Relaxed point defects in Mn5Co6Si (Immm)

Each is one defect in a periodic cell, named by the atoms that it adds and removes. Nearby atoms may have rearranged, and its site needn't be the most stable one. Unless it was free, the lattice is the bulk crystal's, which may come from another functional.

One interstitial H atom (Co30HMn25Si5, net moment 106 μB), relaxed in r2SCAN with the lattice free:
61
Lattice="-5.9861 2.838 6.0012 7.9828 5.6787 0 -27.9378 -5.6814 0" pbc="T T T"
Co -27.933 -4.245 1.968
Mn -25.932 -2.862 2.005
Mn -21.943 -2.843 1.986
Co -23.939 -1.448 1.972
Co -19.949 -1.436 1.968
Co -15.96 -1.432 1.976
Mn -21.948 -0.003 1.983
Mn -17.952 -0.002 1.983
Mn -13.96 -0.001 1.983
Mn -9.964 -0.001 1.983
Co -15.952 1.428 1.976
Co -11.963 1.432 1.968
Co -7.973 1.445 1.972
Co -3.985 1.445 1.971
Mn -9.969 2.84 1.986
Mn -1.987 2.839 1.982
Mn -5.98 2.858 2.005
Co -3.979 4.241 1.968
Co 0.011 4.233 1.971
Mn 2.004 5.678 2.011
Mn -27.929 -2.842 3.993
Co -25.932 -1.409 4.009
Co -21.942 -1.396 4.004
Mn -23.938 -0.001 3.991
Mn -19.949 0.018 3.971
Mn -15.956 -0.002 3.994
Co -21.946 1.406 4.001
Co -17.948 1.4 4.009
Co -13.958 1.392 4.006
Co -9.97 1.392 4.004
Mn -15.95 2.837 3.994
Mn -11.965 2.837 3.965
Mn -7.979 2.838 3.994
Mn -3.984 2.838 3.993
Co -9.971 4.283 4.006
Co -5.981 4.275 4.009
Co -1.983 4.269 4.001
Mn -3.98 5.657 3.971
Mn 0.009 5.676 3.991
Co 2.003 7.084 4.009
Co -27.926 -1.398 5.989
Si -29.908 -0.025 5.989
Si -25.934 -0.003 5.989
Si -21.959 0.019 5.989
Co -27.929 1.385 5.989
Co -23.942 1.392 5.989
Co -19.947 1.399 5.989
Co -15.952 1.39 5.989
Mn -21.942 2.836 5.989
Mn -17.949 2.836 5.989
Mn -13.976 2.839 5.989
H -11.965 2.837 5.989
Mn -9.953 2.836 5.989
Mn -5.981 2.839 5.989
Co -15.956 4.287 5.989
Co -7.978 4.285 5.989
Co -3.982 4.276 5.989
Co -11.966 4.403 5.989
Si -9.955 5.693 5.989
Si -5.991 5.66 5.989
Co -3.981 6.95 5.989

One Co vacancy (Co47Mn40Si8, net moment 170.6 μB), relaxed in r2SCAN:
95
Lattice="-7.9791 5.6578 0 15.9582 0 0 0 0 -11.981" pbc="T T T"
Mn 1.998 0.002 -9.992
Mn 5.988 0 -9.99
Mn 9.97 0 -9.99
Mn 13.96 0.002 -9.992
Co 0 1.431 -9.992
Co 3.993 1.432 -10.001
Co 7.979 1.432 -10.008
Co 11.965 1.432 -10.001
Mn -1.991 2.826 -9.979
Mn 1.991 2.826 -9.979
Mn 5.984 2.831 -9.989
Mn 9.974 2.831 -9.989
Co -3.986 4.227 -10.001
Co 0 4.224 -9.997
Co 3.986 4.227 -10.001
Co 7.979 4.231 -10.005
Mn 0 0.013 -7.989
Mn 7.979 0.01 -7.991
Co 2.026 1.374 -7.962
Co 5.989 1.407 -7.973
Co 9.969 1.407 -7.973
Co 13.932 1.374 -7.962
Mn -3.986 2.83 -7.984
Mn 3.986 2.83 -7.984
Mn 7.979 2.839 -7.99
Co -5.977 4.272 -7.965
Co -1.984 4.256 -7.966
Co 1.984 4.256 -7.966
Co 5.977 4.272 -7.965
Mn -3.964 5.652 -7.986
Mn 3.964 5.652 -7.986
Mn 0 2.823 -7.95
Si 5.996 0.014 -5.991
Si 9.962 0.014 -5.991
Co 4.002 1.39 -5.991
Co 7.979 1.407 -5.991
Co 11.956 1.39 -5.991
Mn -1.952 2.81 -5.991
Mn 1.952 2.81 -5.991
Mn 5.986 2.834 -5.991
Mn 9.972 2.834 -5.991
Co -3.958 4.256 -5.991
Co 0 4.32 -5.991
Co 3.958 4.256 -5.991
Co 7.979 4.282 -5.991
Si -5.887 5.615 -5.991
Si 5.887 5.615 -5.991
Mn 0 0.013 -3.992
Mn 7.979 0.01 -3.99
Co 2.026 1.374 -4.019
Co 5.989 1.407 -4.008
Co 9.969 1.407 -4.008
Co 13.932 1.374 -4.019
Mn -3.986 2.83 -3.997
Mn 0 2.823 -4.031
Mn 3.986 2.83 -3.997
Mn 7.979 2.839 -3.991
Co -5.977 4.272 -4.016
Co -1.984 4.256 -4.015
Co 1.984 4.256 -4.015
Co 5.977 4.272 -4.016
Mn -3.964 5.652 -3.995
Mn 3.964 5.652 -3.995
Mn 1.998 0.002 -1.989
Mn 5.988 0 -1.991
Mn 9.97 0 -1.991
Mn 13.96 0.002 -1.989
Co 0 1.431 -1.989
Co 3.993 1.432 -1.98
Co 7.979 1.432 -1.973
Co 11.965 1.432 -1.98
Mn -1.991 2.826 -2.002
Mn 1.991 2.826 -2.002
Mn 5.984 2.831 -1.992
Mn 9.974 2.831 -1.992
Co -3.986 4.227 -1.98
Co 0 4.224 -1.984
Co 3.986 4.227 -1.98
Co 7.979 4.231 -1.976
Mn 0 0.005 0
Mn 3.992 0.001 0
Mn 11.966 0.001 0
Co -1.996 1.446 0
Co 1.996 1.446 0
Co 5.987 1.442 0
Co 9.972 1.442 0
Si -3.988 2.832 0
Si 0 2.829 0
Si 3.988 2.832 0
Si 7.979 2.838 0
Co -1.994 4.214 0
Co 1.994 4.214 0
Co 5.982 4.219 0
Co 9.976 4.219 0
Mn 0 5.652 0
